Relaxed crystal structures

Ni3IrSi2 (Pmc21), relaxed in r2SCAN:
{"group": "Pmc2_1", "cell": {"a": 3.64, "b": 6.907, "c": 5.519}, "sites": [["Ni", "2a", 0, 0.0705, 0], ["Ni", "2a", 0, 0.3009, 0.3968], ["Ni", "2b", 0.5, 0.1877, 0.6908], ["Ir", "2b", 0.5, 0.4262, 0.0794], ["Si", "2a", 0, 0.3742, 0.7948], ["Si", "2b", 0.5, 0.119, 0.29]]}

WRu3Si2 (P-3m1), relaxed in r2SCAN:
{"group": "P-3m1", "cell": {"a": 4.192, "c": 5.267}, "sites": [["W", "1a", 0, 0, 0], ["Ru", "1b", 0, 0, 0.5], ["Ru", "2d", "1/3", "2/3", 0.7927], ["Si", "2d", "1/3", "2/3", 0.319]]}

TiRu3Si2 (P4/mmm), relaxed in r2SCAN:
{"group": "P4/mmm", "cell": {"a": 2.973, "c": 8.843}, "sites": [["Ti", "1a", 0, 0, 0], ["Ru", "1d", 0.5, 0.5, 0.5], ["Ru", "2h", 0.5, 0.5, 0.176], ["Si", "2g", 0, 0, 0.3354]]}

Ru27Si26 (Pm-3m), no spin, relaxed in r2SCAN:
{"group": "Pm-3m", "cell": {"a": 8.714}, "sites": [["Si", "6e", 0.3235, 0, 0], ["Si", "12i", 0, 0.3323, 0.3323], ["Si", "8g", 0.3312, 0.3312, 0.3312], ["Ru", "8g", 0.1695, 0.1695, 0.1695], ["Ru", "12j", 0.5, 0.1656, 0.1656], ["Ru", "6f", 0.1663, 0.5, 0.5], ["Ru", "1b", 0.5, 0.5, 0.5]]}

RuSi (Pm-3m), no spin, relaxed in r2SCAN:
{"group": "Pm-3m", "cell": {"a": 2.913}, "sites": [["Si", "1a", 0, 0, 0], ["Ru", "1b", 0.5, 0.5, 0.5]]}
